Relaxed crystal structures

GaNb(PO4)2(SO4) (Cc), relaxed in r2SCAN:
{"group": "Cc", "cell": {"a": 14.793, "b": 8.553, "c": 8.835, "beta": 124.46}, "sites": [["Ga", "4a", -0.0067, 0.2482, -0.0013], ["Nb", "4a", 0.2157, 0.2589, 0.644], ["P", "4a", 0.0944, 0.4709, 0.8119], ["P", "4a", 0.4637, 0.4081, 0.8041], ["S", "4a", 0.2527, 0.1081, 0.3243], ["O", "4a", 0.0393, 0.3662, 0.8701], ["O", "4a", 0.0178, 0.4278, 0.1504], ["O", "4a", 0.0705, 0.1703, 0.4668], ["O", "4a", 0.1493, 0.1725, 0.1762], ["O", "4a", 0.1833, 0.427, 0.4768], ["O", "4a", 0.1658, 0.3689, 0.7686], ["O", "4a", 0.2692, 0.1291, 0.5046], ["O", "4a", 0.2532, 0.0656, 0.8017], ["O", "4a", 0.3413, 0.1763, 0.32], ["O", "4a", 0.3668, 0.3268, 0.7998], ["O", "4a", 0.4642, 0.4202, 0.3368], ["O", "4a", 0.4488, 0.3765, 0.6237]]}
